Relaxed structures: GaN/In0.3125Al0.625Ga0.0625N on GaN(10−10)

Each layer is strained to the substrate's lattice, and an alloy is one quasirandom cell.

A superlattice of the two layers (Al20Ga34In10N64), relaxed in r2SCAN:
128
Lattice="10.362 0 0 0 6.364 0 0 0 22.3599" pbc="T T T"
N 0.633 1.565 0.854
Ga 3.871 1.557 0.897
N 5.851 1.581 0.882
Ga 9.047 1.568 0.859
N 0.687 4.787 0.874
Ga 3.815 4.796 0.937
Ga 9.11 4.776 0.891
N 5.751 4.772 1.105
Ga 1.282 0.008 1.832
Ga 1.278 3.163 1.791
N 3.229 3.159 1.816
N 8.421 3.176 1.787
N 8.414 6.352 1.814
N 3.225 0.015 1.878
Ga 6.455 0.016 1.889
Ga 6.456 3.156 1.868
N 0.647 3.177 3.641
Ga 3.874 0.003 3.699
N 5.826 0.014 3.71
Ga 3.869 3.175 3.666
N 5.826 3.164 3.696
Ga 9.057 3.177 3.653
N 0.639 6.363 3.663
Ga 9.055 6.361 3.667
Ga 1.28 1.589 4.585
N 3.23 1.594 4.607
Ga 6.47 1.591 4.616
N 8.424 1.591 4.596
Ga 1.282 4.77 4.578
N 3.235 4.766 4.597
Ga 6.464 4.769 4.589
N 8.42 4.766 4.591
N 0.647 1.585 6.426
Ga 3.871 1.59 6.445
N 5.825 1.588 6.431
Ga 9.061 1.589 6.447
N 0.647 4.778 6.421
Ga 3.872 4.774 6.44
N 5.827 4.776 6.417
Ga 9.059 4.773 6.444
Ga 6.467 0 7.335
Ga 1.282 3.182 7.335
Ga 6.468 3.183 7.319
N 3.233 3.183 7.355
N 8.42 3.181 7.375
Ga 1.281 6.363 7.366
N 3.235 6.363 7.375
N 8.425 6.363 7.39
N 5.831 3.181 9.128
N 0.644 0.003 9.22
Ga 3.87 0.002 9.227
N 5.831 0.006 9.152
N 0.632 3.182 9.155
Ga 3.875 3.184 9.191
Ga 9.049 3.181 9.229
Ga 9.052 0.002 9.253
Ga 6.464 4.764 10.041
Ga 1.284 1.624 10.109
N 3.231 1.612 10.145
Ga 6.461 1.605 10.059
Ga 1.281 4.744 10.104
N 3.224 4.757 10.138
N 8.428 1.599 10.223
N 8.429 4.765 10.218
N 5.689 1.624 11.807
N 5.678 4.752 11.764
Al 3.832 1.631 11.937
N 0.628 1.753 11.933
N 0.627 4.617 11.928
Al 3.829 4.743 11.927
Al 9.13 1.633 12.002
Al 9.131 4.731 11.995
N 3.366 0.004 12.732
In 6.527 6.352 12.799
In 1.25 0.001 12.912
Al 1.293 3.188 12.941
N 3.22 3.188 12.947
In 6.468 3.21 12.915
N 8.691 6.361 12.898
N 8.609 3.183 12.992
N 0.695 3.198 14.803
Al 3.769 3.207 14.835
Al 9.161 3.195 14.825
N 5.977 6.239 14.807
Ga 9.116 6.335 14.846
In 3.862 6.352 14.797
N 5.658 3.338 14.853
N 0.706 6.357 14.96
Al 6.485 4.755 15.745
Al 1.262 1.607 15.77
In 6.519 1.64 15.751
N 8.652 1.637 15.788
N 3.15 1.711 15.813
N 3.128 4.665 15.836
N 8.428 4.704 15.787
Al 1.268 4.764 15.78
N 5.722 4.795 17.443
N 0.619 4.909 17.539
N 0.678 1.463 17.558
Al 3.779 1.588 17.605
N 5.621 1.576 17.612
Al 9.182 1.557 17.612
Al 3.837 4.784 17.582
Al 9.12 4.792 17.593
N 3.355 3.202 18.442
N 8.683 3.17 18.519
In 1.245 3.201 18.601
In 6.508 3.192 18.568
Al 1.29 6.356 18.55
N 3.214 6.351 18.58
In 6.462 6.359 18.634
N 8.611 6.361 18.564
N 0.689 0.007 20.41
Al 9.157 0.006 20.401
Al 3.765 0.015 20.463
Ga 9.108 3.148 20.471
In 3.844 3.167 20.49
N 5.648 0.14 20.578
N 5.952 3.073 20.581
N 0.697 3.169 20.66
N 8.408 1.505 21.338
N 8.629 4.825 21.344
Al 1.254 1.542 21.43
Al 1.25 4.815 21.427
N 3.114 1.452 21.467
Al 6.486 1.56 21.456
In 6.514 4.835 21.521
N 3.141 4.91 21.457
